Relaxed surfaces of HfAl3 (Pm-3m)

Miller indices refer to the conventional cell with roughly a = 4.1 Å. A slab's termination, or an adsorbate's site, needn't be the most stable one. Unless it was free, the lattice is the bulk crystal's, which may come from another functional.

A (111) slab (12 Al and 4 Hf atoms), relaxed in RPBE:
16
Lattice="5.8244 0 0 2.9122 5.0441 0 0 0 22.1334" pbc="T T F"
Al 2.912 0.004 7.305
Al 1.459 2.52 7.305
Al 4.365 2.52 7.305
Hf 0 0 7.609
Al 1.481 0.855 9.847
Al 4.343 0.855 9.847
Al 2.912 3.334 9.847
Hf 5.824 3.363 9.927
Hf 2.912 1.681 12.206
Al 5.824 1.71 12.286
Al 4.393 4.189 12.286
Al 7.256 4.189 12.286
Hf 0 0 14.524
Al 4.371 2.524 14.829
Al 7.277 2.524 14.829
Al 5.824 5.04 14.829

A (111) slab with H added as an adsorbate (36 Al, 1 H and 12 Hf atoms), relaxed in RPBE with the first 24 atoms held:
49
Lattice="8.7366 5.0441 0 0 10.0882 0 0 0 22.1334" pbc="T T F"
Al 1.459 2.52 6.055
Al 4.365 2.52 6.055
Al 0 5.048 6.055
Al 5.824 5.048 6.055
Al 1.453 7.564 6.055
Al 4.371 7.564 6.055
Al 7.277 7.564 6.055
Al 2.912 10.092 6.055
Al 7.284 12.608 6.055
Hf 0 0 6.359
Hf 2.912 5.044 6.359
Hf 5.824 10.088 6.359
Al 1.481 0.855 8.597
Al 2.912 3.334 8.597
Al 1.431 5.899 8.597
Al 4.393 5.899 8.597
Al 7.256 5.899 8.597
Al 0 8.378 8.597
Al 5.824 8.378 8.597
Al 4.343 10.943 8.597
Al 7.306 10.943 8.597
Hf 0 3.363 8.677
Hf 5.824 3.363 8.677
Hf 2.912 8.407 8.677
Hf 2.912 1.694 10.978
Al 1.435 4.198 11.038
Al 4.39 4.198 11.038
Al 7.253 4.189 11.041
Hf 0.004 6.727 10.964
Al 2.912 6.743 11.036
Hf 5.821 6.727 10.964
Al 8.726 6.738 11.012
Al 1.485 9.235 11.041
Al 4.34 9.235 11.041
Al 7.308 9.233 11.041
Al 5.836 11.782 11.012
Hf 0.002 0.005 13.273
Hf 2.912 5.01 13.301
Hf 5.823 10.093 13.273
Al 1.369 2.511 13.49
Al 4.455 12.6 13.49
Al 5.843 5.066 13.58
Al 1.466 7.567 13.578
Al 4.359 7.567 13.578
Al 7.262 7.572 13.59
Al 2.912 10.103 13.576
Al 8.718 10.11 13.58
Al 7.3 12.616 13.59
H 2.912 3.302 14.408

A (111) slab with H added as an adsorbate (36 Al, 1 H and 12 Hf atoms), relaxed in RPBE with the first 24 atoms held:
49
Lattice="8.7366 5.0441 0 0 10.0882 0 0 0 22.1334" pbc="T T F"
Al 1.459 2.52 6.055
Al 4.365 2.52 6.055
Al 0 5.048 6.055
Al 5.824 5.048 6.055
Al 1.453 7.564 6.055
Al 4.371 7.564 6.055
Al 7.277 7.564 6.055
Al 2.912 10.092 6.055
Al 7.284 12.608 6.055
Hf 0 0 6.359
Hf 2.912 5.044 6.359
Hf 5.824 10.088 6.359
Al 1.481 0.855 8.597
Al 2.912 3.334 8.597
Al 1.431 5.899 8.597
Al 4.393 5.899 8.597
Al 7.256 5.899 8.597
Al 0 8.378 8.597
Al 5.824 8.378 8.597
Al 4.343 10.943 8.597
Al 7.306 10.943 8.597
Hf 0 3.363 8.677
Hf 5.824 3.363 8.677
Hf 2.912 8.407 8.677
Al 0 1.706 11.034
Hf 2.904 1.677 10.958
Al 1.43 4.188 11.041
Al 4.395 4.188 11.041
Al 7.259 4.191 11.034
Hf 0 6.735 10.958
Hf 5.833 6.721 10.958
Al 2.912 6.756 11.041
Al 1.478 9.235 11.034
Al 4.342 9.232 11.041
Al 7.307 9.232 11.041
Al 5.824 11.8 11.041
Hf 0 0 13.332
Hf 2.912 5.044 13.273
Hf 5.824 10.088 13.273
Al 1.451 2.528 13.59
Al 4.373 2.525 13.592
Al 0 5.038 13.592
Al 5.821 5.037 13.59
Al 1.464 7.567 13.59
Al 4.363 7.569 13.592
Al 7.285 7.573 13.59
Al 2.915 10.081 13.59
Al 7.273 12.611 13.59
H 0 0 15.211
